Relaxed structures from a DFT study of MoCl5 adsorbed on fluorinated α-Al2O3(0001), with 15.3 bridging F per nm²

They can include metastable forms and reference structures, such as a clean host or a free molecule. Learned potentials proposed many of the starting structures, and made any amorphous part.

The free adsorbate (5 Cl and 1 Mo atoms, net moment 1 μB), relaxed in r2SCAN+rVV10:
6
pbc="F F F"
Mo -0.009 -0.038 -0.013
Cl 0.322 1.482 -1.618
Cl 2.247 -0.515 -0.036
Cl -2.24 0.546 0.042
Cl -0.517 -2.152 -0.47
Cl 0.196 0.677 2.095

A slab (42 Al, 5 Cl, 42 F, 1 Mo and 42 O atoms, net moment 1 μB), relaxed in r2SCAN+rVV10 with the first 28 atoms held:
132
Lattice="12.5758 0 0 -6.2879 10.891 0 0 0 27" pbc="T T F"
F 10.91 0.639 5
F 1.387 1.123 5.001
F 3.873 1.349 5.001
F 6.419 2.195 5.001
F 9.472 2.679 5
F -0.618 2.905 5
F 1.928 3.751 5
F 4.981 4.235 5
F 7.466 4.461 5
F -2.563 5.307 5
F 0.489 5.791 5
F 2.975 6.017 5
F 5.521 6.863 5
F -4.002 7.347 5
F -1.516 7.573 5
F 1.03 8.419 5.001
F 4.082 8.903 5
F 6.568 9.129 5
F -3.462 9.975 5
F -0.409 10.459 5
F 2.077 10.684 5
Al 5.391 1.038 5.824
Al 0.899 2.593 5.824
Al 8.984 4.149 5.824
Al 4.492 5.705 5.824
Al 0.001 7.261 5.824
Al -4.49 8.817 5.824
Al 3.594 10.373 5.824
Al 2.696 0.519 6.153
Al 10.78 2.075 6.153
Al 6.289 3.631 6.153
Al 1.797 5.186 6.152
Al -2.694 6.742 6.152
Al 5.391 8.298 6.152
Al 0.899 9.854 6.153
O 4.28 0.076 7.067
O 6.778 0.556 7.066
O 9.605 0.924 7.066
O -0.212 1.632 7.066
O 2.287 2.112 7.066
O 5.113 2.48 7.066
O 7.873 3.188 7.066
O 10.371 3.668 7.066
O 0.622 4.036 7.066
O 3.382 4.744 7.066
O 5.88 5.224 7.066
O 8.707 5.592 7.066
O -1.11 6.3 7.066
O 1.389 6.78 7.066
O 4.215 7.148 7.066
O 6.975 7.856 7.066
O -3.103 8.336 7.066
O -0.276 8.704 7.066
O 2.483 9.412 7.066
O 4.982 9.892 7.066
O -4.768 10.259 7.066
Al 0.001 0 7.882
Al 8.085 1.556 7.882
Al 3.594 3.112 7.881
Al -0.898 4.668 7.881
Al 7.187 6.224 7.881
Al 2.696 7.779 7.881
Al -1.796 9.336 7.882
Al 5.391 1.038 8.427
Al 0.898 2.592 8.425
Al 8.984 4.149 8.427
Al 4.494 5.705 8.426
Al 0 7.263 8.425
Al -4.49 8.817 8.426
Al 3.594 10.373 8.427
O 8.361 0.114 9.242
O 11.188 0.482 9.243
O 1.112 0.961 9.242
O 3.871 1.668 9.243
O 6.697 2.039 9.243
O 9.197 2.517 9.243
O -0.621 3.224 9.242
O 2.207 3.593 9.239
O 4.706 4.073 9.243
O 7.464 4.78 9.242
O -2.285 5.15 9.242
O 0.214 5.63 9.24
O 2.972 6.338 9.239
O 5.8 6.706 9.242
O 8.3 7.185 9.242
O -1.519 7.892 9.242
O 1.307 8.261 9.244
O 3.808 8.741 9.242
O 6.565 9.448 9.243
O -3.184 9.818 9.243
O -0.684 10.297 9.243
Al 1.797 5.186 10.15
Al 2.695 0.518 10.164
Al 10.781 2.075 10.165
Al 6.289 3.631 10.164
Al -2.693 6.743 10.162
Al 5.391 8.298 10.164
Al 0.899 9.855 10.164
Al 0 0 10.478
Al 8.085 1.556 10.477
Al 3.594 3.111 10.479
Al -0.897 4.668 10.478
Al 7.188 6.224 10.477
Al 2.697 7.782 10.477
Al -1.795 9.335 10.479
F 7.056 0.402 11.312
F 9.6 1.243 11.312
F -0.484 1.469 11.312
F 2.562 1.958 11.309
F 5.108 2.8 11.314
F 7.6 3.025 11.312
F -1.925 3.513 11.313
F 0.623 4.352 11.302
F 3.108 4.588 11.301
F 6.16 5.069 11.311
F 8.703 5.91 11.312
F -1.382 6.138 11.309
F 1.671 6.62 11.312
F 4.212 7.462 11.307
F 6.702 7.692 11.312
F -2.824 8.18 11.312
F -0.28 9.021 11.312
F 2.213 9.254 11.306
F 5.259 9.735 11.312
F -4.773 10.577 11.312
F -2.282 10.804 11.312
Cl 4.464 5.481 14.11
Cl 0.173 5.987 14.223
Cl 2.062 3.537 14.277
Cl 2.579 7.923 14.298
Mo 2.338 5.723 14.875
Cl 2.395 5.706 17.06

A slab (42 Al, 5 Cl, 42 F, 1 Mo and 42 O atoms, net moment 1 μB), relaxed in r2SCAN+rVV10 with the first 28 atoms held:
132
Lattice="12.5758 0 0 -6.2879 10.891 0 0 0 27" pbc="T T F"
F 10.91 0.639 5
F 1.387 1.123 5.001
F 3.873 1.349 5.001
F 6.419 2.195 5.001
F 9.472 2.679 5
F -0.618 2.905 5
F 1.928 3.751 5
F 4.981 4.235 5
F 7.466 4.461 5
F -2.563 5.307 5
F 0.489 5.791 5
F 2.975 6.017 5
F 5.521 6.863 5
F -4.002 7.347 5
F -1.516 7.573 5
F 1.03 8.419 5.001
F 4.082 8.903 5
F 6.568 9.129 5
F -3.462 9.975 5
F -0.409 10.459 5
F 2.077 10.684 5
Al 5.391 1.038 5.824
Al 0.899 2.593 5.824
Al 8.984 4.149 5.824
Al 4.492 5.705 5.824
Al 0.001 7.261 5.824
Al -4.49 8.817 5.824
Al 3.594 10.373 5.824
Al 2.696 0.519 6.153
Al 10.78 2.075 6.152
Al 6.289 3.631 6.152
Al 1.797 5.186 6.152
Al -2.694 6.742 6.152
Al 5.391 8.298 6.152
Al 0.899 9.854 6.152
O 4.28 0.076 7.066
O 6.778 0.556 7.066
O 9.605 0.924 7.066
O -0.212 1.632 7.066
O 2.287 2.112 7.066
O 5.113 2.48 7.066
O 7.873 3.188 7.066
O 10.371 3.668 7.066
O 0.622 4.036 7.066
O 3.381 4.744 7.065
O 5.88 5.224 7.066
O 8.707 5.591 7.066
O -1.11 6.3 7.066
O 1.388 6.78 7.065
O 4.215 7.148 7.065
O 6.975 7.856 7.066
O -3.103 8.336 7.066
O -0.277 8.704 7.066
O 2.483 9.412 7.066
O 4.982 9.892 7.066
O -4.767 10.259 7.066
Al 0.001 0 7.881
Al 8.085 1.556 7.881
Al 3.594 3.112 7.881
Al -0.897 4.668 7.88
Al 7.187 6.224 7.881
Al 2.696 7.779 7.88
Al -1.796 9.336 7.881
Al 5.39 1.038 8.426
Al 0.899 2.593 8.426
Al 8.984 4.149 8.426
Al 4.492 5.705 8.425
Al 0 7.262 8.425
Al -4.49 8.816 8.426
Al 3.594 10.373 8.426
O 8.362 0.113 9.242
O 11.188 0.482 9.243
O 1.112 0.961 9.243
O 3.869 1.668 9.242
O 6.698 2.038 9.24
O 9.198 2.517 9.242
O -0.621 3.224 9.242
O 2.206 3.594 9.243
O 4.705 4.073 9.241
O 7.464 4.78 9.242
O -2.285 5.15 9.242
O 0.214 5.629 9.24
O 2.971 6.337 9.239
O 5.8 6.705 9.24
O 8.3 7.184 9.242
O -1.519 7.892 9.243
O 1.307 8.262 9.242
O 3.808 8.74 9.242
O 6.565 9.448 9.241
O -3.184 9.818 9.243
O -0.684 10.297 9.242
Al 2.695 0.519 10.164
Al 10.78 2.074 10.164
Al 6.289 3.63 10.161
Al 1.797 5.187 10.158
Al -2.694 6.742 10.164
Al 5.392 8.298 10.16
Al 0.899 9.855 10.162
Al 8.086 1.557 10.476
Al 3.595 3.111 10.477
Al -0.897 4.668 10.476
Al 7.187 6.222 10.477
Al 2.695 7.781 10.476
Al -1.795 9.335 10.477
Al -6.288 10.89 10.478
F 7.056 0.402 11.311
F 9.6 1.243 11.312
F -0.486 1.467 11.312
F 2.566 1.958 11.313
F 5.112 2.789 11.302
F 7.6 3.025 11.31
F -1.925 3.513 11.312
F 0.62 4.351 11.305
F 3.114 4.587 11.308
F 6.153 5.068 11.308
F 8.701 5.91 11.312
F -1.382 6.135 11.312
F 1.666 6.623 11.307
F 4.212 7.455 11.304
F 6.706 7.696 11.304
F -2.824 8.18 11.312
F -0.28 9.023 11.312
F 2.212 9.252 11.307
F 5.258 9.733 11.31
F -4.773 10.578 11.312
F -2.282 10.804 11.312
Cl 4.587 3.897 14.266
Cl 1.691 4.977 14.345
Cl 5.684 6.784 14.271
Cl 2.791 7.863 14.252
Mo 3.696 5.884 14.934
Cl 3.726 5.905 17.12

A slab (42 Al, 5 Cl, 42 F, 1 Mo and 42 O atoms, net moment 1 μB), relaxed in r2SCAN+rVV10 with the first 28 atoms held:
132
Lattice="12.5758 0 0 -6.2879 10.891 0 0 0 27" pbc="T T F"
F 10.91 0.639 5
F 1.387 1.123 5.001
F 3.873 1.349 5.001
F 6.419 2.195 5.001
F 9.472 2.679 5
F -0.618 2.905 5
F 1.928 3.751 5
F 4.981 4.235 5
F 7.466 4.461 5
F -2.563 5.307 5
F 0.489 5.791 5
F 2.975 6.017 5
F 5.521 6.863 5
F -4.002 7.347 5
F -1.516 7.573 5
F 1.03 8.419 5.001
F 4.082 8.903 5
F 6.568 9.129 5
F -3.462 9.975 5
F -0.409 10.459 5
F 2.077 10.684 5
Al 5.391 1.038 5.824
Al 0.899 2.593 5.824
Al 8.984 4.149 5.824
Al 4.492 5.705 5.824
Al 0.001 7.261 5.824
Al -4.49 8.817 5.824
Al 3.594 10.373 5.824
Al 2.696 0.519 6.153
Al 10.78 2.075 6.152
Al 6.289 3.631 6.153
Al 1.797 5.186 6.152
Al -2.694 6.742 6.152
Al 5.391 8.298 6.152
Al 0.899 9.854 6.152
O 4.28 0.077 7.065
O 6.778 0.557 7.066
O 9.605 0.924 7.065
O -0.212 1.632 7.066
O 2.287 2.112 7.066
O 5.113 2.48 7.066
O 7.873 3.188 7.066
O 10.371 3.668 7.066
O 0.622 4.036 7.066
O 3.382 4.744 7.066
O 5.88 5.224 7.066
O 8.707 5.592 7.066
O -1.11 6.3 7.066
O 1.389 6.779 7.065
O 4.215 7.147 7.066
O 6.975 7.855 7.066
O -3.103 8.335 7.065
O -0.276 8.703 7.065
O 2.483 9.411 7.066
O 4.982 9.891 7.066
O -4.768 10.259 7.066
Al 0.001 0 7.881
Al 8.086 1.556 7.882
Al 3.594 3.112 7.881
Al -0.898 4.668 7.881
Al 7.187 6.224 7.882
Al 2.696 7.779 7.88
Al -1.796 9.336 7.879
Al 5.391 1.038 8.425
Al 0.899 2.593 8.425
Al 8.984 4.149 8.426
Al 4.493 5.705 8.426
Al 0 7.26 8.425
Al -4.491 8.816 8.426
Al 3.595 10.373 8.425
O 8.363 0.114 9.238
O 11.189 0.483 9.241
O 1.113 0.961 9.241
O 3.87 1.669 9.241
O 6.697 2.039 9.242
O 9.197 2.518 9.242
O -0.621 3.225 9.242
O 2.206 3.594 9.242
O 4.706 4.073 9.243
O 7.463 4.78 9.242
O -2.285 5.151 9.242
O 0.214 5.629 9.242
O 2.972 6.336 9.242
O 5.799 6.706 9.242
O 8.299 7.185 9.242
O -1.519 7.892 9.242
O 1.307 8.261 9.24
O 3.808 8.74 9.241
O 6.565 9.448 9.242
O -3.185 9.818 9.241
O -0.685 10.295 9.239
Al 2.694 0.519 10.161
Al 10.781 2.075 10.163
Al 6.29 3.63 10.164
Al 1.797 5.186 10.161
Al -2.694 6.742 10.165
Al 5.39 8.298 10.164
Al 0.9 9.855 10.155
Al 0 0 10.477
Al 8.087 1.556 10.478
Al 3.594 3.112 10.476
Al -0.898 4.668 10.477
Al 7.187 6.223 10.477
Al 2.696 7.781 10.476
Al -1.797 9.335 10.473
F 7.051 0.4 11.299
F 9.603 1.241 11.307
F -0.484 1.469 11.31
F 2.566 1.957 11.312
F 5.107 2.797 11.313
F 7.599 3.023 11.313
F -1.926 3.513 11.311
F 0.618 4.355 11.311
F 3.108 4.58 11.311
F 6.158 5.068 11.312
F 8.702 5.91 11.312
F -1.381 6.137 11.312
F 1.666 6.624 11.309
F 4.209 7.466 11.312
F 6.701 7.692 11.312
F -2.823 8.181 11.312
F -0.283 9.026 11.311
F 2.209 9.252 11.303
F 5.259 9.736 11.311
F -4.772 10.578 11.31
F -2.282 10.805 11.306
Cl 5.505 0.519 14.096
Cl 0.986 7.967 14.154
Cl 2.337 10.843 14.253
Mo 0.451 9.886 15.176
Cl -1.505 8.892 15.883
Cl 1.131 10.281 17.247

A slab (42 Al, 5 Cl, 42 F, 1 Mo and 42 O atoms, net moment 1 μB), relaxed in r2SCAN+rVV10 with the first 28 atoms held:
132
Lattice="12.5758 0 0 -6.2879 10.891 0 0 0 27" pbc="T T F"
F 10.91 0.639 5
F 1.387 1.123 5.001
F 3.873 1.349 5.001
F 6.419 2.195 5.001
F 9.472 2.679 5
F -0.618 2.905 5
F 1.928 3.751 5
F 4.981 4.235 5
F 7.466 4.461 5
F -2.563 5.307 5
F 0.489 5.791 5
F 2.975 6.017 5
F 5.521 6.863 5
F -4.002 7.347 5
F -1.516 7.573 5
F 1.03 8.419 5.001
F 4.082 8.903 5
F 6.568 9.129 5
F -3.462 9.975 5
F -0.409 10.459 5
F 2.077 10.684 5
Al 5.391 1.038 5.824
Al 0.899 2.593 5.824
Al 8.984 4.149 5.824
Al 4.492 5.705 5.824
Al 0.001 7.261 5.824
Al -4.49 8.817 5.824
Al 3.594 10.373 5.824
Al 2.696 0.519 6.153
Al 10.78 2.075 6.152
Al 6.289 3.631 6.153
Al 1.797 5.186 6.152
Al -2.694 6.742 6.152
Al 5.391 8.298 6.152
Al 0.899 9.854 6.153
O 4.28 0.076 7.066
O 6.778 0.556 7.066
O 9.605 0.924 7.066
O -0.212 1.632 7.066
O 2.287 2.112 7.066
O 5.114 2.48 7.066
O 7.873 3.188 7.066
O 10.371 3.668 7.066
O 0.622 4.035 7.065
O 3.382 4.744 7.065
O 5.88 5.224 7.066
O 8.707 5.592 7.066
O -1.11 6.3 7.065
O 1.389 6.78 7.066
O 4.215 7.148 7.065
O 6.975 7.856 7.066
O -3.103 8.336 7.066
O -0.276 8.704 7.066
O 2.483 9.412 7.066
O 4.982 9.891 7.066
O -4.768 10.259 7.066
Al 0.001 0 7.881
Al 8.085 1.556 7.881
Al 3.594 3.111 7.881
Al -0.898 4.668 7.881
Al 7.188 6.224 7.881
Al 2.696 7.78 7.881
Al -1.796 9.336 7.882
Al 5.391 1.037 8.426
Al 0.899 2.592 8.425
Al 8.984 4.149 8.426
Al 4.494 5.705 8.425
Al 0 7.262 8.425
Al -4.49 8.816 8.426
Al 3.594 10.372 8.426
O 8.362 0.112 9.243
O 11.188 0.482 9.242
O 1.112 0.96 9.242
O 3.87 1.668 9.241
O 6.698 2.038 9.241
O 9.198 2.517 9.242
O -0.621 3.224 9.242
O 2.207 3.594 9.239
O 4.705 4.074 9.243
O 7.463 4.78 9.242
O -2.286 5.15 9.242
O 0.213 5.629 9.238
O 2.973 6.336 9.239
O 5.8 6.706 9.242
O 8.299 7.184 9.242
O -1.52 7.892 9.242
O 1.308 8.262 9.242
O 3.807 8.74 9.242
O 6.565 9.447 9.242
O -3.184 9.818 9.242
O -0.684 10.296 9.243
Al 1.797 5.187 10.149
Al 2.695 0.518 10.164
Al 10.78 2.075 10.164
Al 6.29 3.63 10.163
Al -2.694 6.743 10.163
Al 5.391 8.298 10.162
Al 0.899 9.853 10.164
Al 0.001 -0.001 10.476
Al 8.085 1.556 10.477
Al 3.596 3.109 10.477
Al -0.899 4.668 10.477
Al 7.186 6.223 10.477
Al 2.695 7.779 10.477
Al -1.796 9.336 10.477
F 7.057 0.401 11.312
F 9.6 1.242 11.312
F -0.486 1.467 11.31
F 2.561 1.957 11.307
F 5.112 2.793 11.306
F 7.601 3.025 11.311
F -1.924 3.512 11.313
F 0.623 4.352 11.301
F 3.102 4.578 11.312
F 6.157 5.068 11.311
F 8.702 5.91 11.311
F -1.382 6.138 11.309
F 1.663 6.621 11.302
F 4.211 7.464 11.308
F 6.701 7.692 11.311
F -2.825 8.181 11.311
F -0.281 9.021 11.312
F 2.209 9.246 11.312
F 5.26 9.735 11.311
F -4.773 10.577 11.312
F -2.282 10.804 11.311
Cl 0.723 2.754 14.105
Cl 3.307 6.214 14.218
Cl 3.78 3.162 14.309
Cl 0.242 5.807 14.272
Mo 1.995 4.474 14.875
Cl 1.944 4.438 17.06

A slab (42 Al, 5 Cl, 42 F, 1 Mo and 42 O atoms, net moment 1 μB), relaxed in r2SCAN+rVV10 with the first 28 atoms held:
132
Lattice="12.5758 0 0 -6.2879 10.891 0 0 0 27" pbc="T T F"
F 10.91 0.64 5
F 1.39 1.12 5
F 3.87 1.35 5
F 6.42 2.19 5
F 9.47 2.68 5
F -0.62 2.9 5
F 1.93 3.75 5
F 4.98 4.24 5
F 7.47 4.46 5
F -2.56 5.31 5
F 0.49 5.79 5
F 2.98 6.02 5
F 5.52 6.86 5
F -4 7.35 5
F -1.52 7.57 5
F 1.03 8.42 5
F 4.08 8.9 5
F 6.57 9.13 5
F -3.46 9.98 5
F -0.41 10.46 5
F 2.08 10.68 5
Al 5.39 1.04 5.82
Al 0.9 2.59 5.82
Al 8.98 4.15 5.82
Al 4.49 5.7 5.82
Al 0 7.26 5.82
Al -4.49 8.82 5.82
Al 3.59 10.37 5.82
Al 2.697 0.519 6.155
Al 10.778 2.074 6.153
Al 6.289 3.63 6.153
Al 1.797 5.186 6.153
Al -2.695 6.742 6.154
Al 5.39 8.296 6.152
Al 0.897 9.854 6.154
O 4.281 0.077 7.065
O 6.778 0.556 7.065
O 9.603 0.923 7.065
O -0.212 1.631 7.064
O 2.286 2.112 7.065
O 5.113 2.48 7.063
O 7.872 3.187 7.064
O 10.37 3.668 7.064
O 0.621 4.034 7.063
O 3.381 4.743 7.064
O 5.88 5.223 7.064
O 8.705 5.591 7.063
O -1.11 6.299 7.065
O 1.389 6.779 7.064
O 4.215 7.146 7.066
O 6.975 7.856 7.063
O -3.103 8.336 7.065
O -0.277 8.703 7.064
O 2.482 9.41 7.066
O 4.98 9.89 7.064
O -4.768 10.259 7.065
Al -0.001 -0.001 7.879
Al 8.085 1.555 7.88
Al 3.593 3.112 7.88
Al -0.898 4.667 7.879
Al 7.187 6.224 7.877
Al 2.695 7.778 7.881
Al -1.796 9.335 7.881
Al 5.39 1.035 8.423
Al 0.898 2.593 8.423
Al 8.984 4.148 8.423
Al 4.492 5.706 8.423
Al 0.001 7.26 8.424
Al -4.491 8.816 8.423
Al 3.593 10.371 8.424
O 8.361 0.112 9.241
O 11.187 0.482 9.241
O 1.111 0.961 9.239
O 3.87 1.668 9.24
O 6.696 2.037 9.24
O 9.196 2.516 9.241
O -0.622 3.224 9.24
O 2.205 3.594 9.24
O 4.705 4.072 9.238
O 7.463 4.779 9.238
O -2.286 5.149 9.238
O 0.215 5.627 9.239
O 2.972 6.335 9.241
O 5.799 6.706 9.24
O 8.298 7.183 9.239
O -1.519 7.892 9.239
O 1.307 8.261 9.241
O 3.807 8.74 9.242
O 6.565 9.446 9.241
O -3.184 9.818 9.239
O -0.685 10.296 9.242
Al 2.696 0.519 10.158
Al 10.779 2.075 10.162
Al 6.287 3.628 10.156
Al 1.797 5.186 10.162
Al -2.693 6.741 10.159
Al 5.39 8.297 10.163
Al 0.898 9.852 10.164
Al 12.574 0.001 10.473
Al 8.085 1.555 10.476
Al 3.593 3.112 10.474
Al -0.897 4.667 10.475
Al 7.187 6.221 10.47
Al 2.696 7.779 10.477
Al -1.797 9.334 10.478
F 7.055 0.401 11.31
F 9.599 1.243 11.31
F -0.486 1.468 11.309
F 2.565 1.956 11.309
F 5.108 2.798 11.309
F 7.597 3.025 11.31
F -1.928 3.514 11.309
F 0.617 4.353 11.308
F 3.109 4.58 11.309
F 6.152 5.068 11.302
F 8.702 5.906 11.306
F -1.38 6.139 11.302
F 1.667 6.623 11.309
F 4.211 7.465 11.31
F 6.703 7.686 11.314
F -2.832 8.179 11.301
F -0.283 9.021 11.31
F 2.209 9.248 11.31
F 5.263 9.734 11.312
F -4.773 10.58 11.305
F -2.285 10.803 11.31
Cl -4.28 9.289 14.071
Cl 7.258 5.535 14.233
Cl -2.341 6.782 14.418
Mo 8.13 7.353 15.175
Cl 6.047 8.004 15.924
Cl -3.689 7.36 17.273
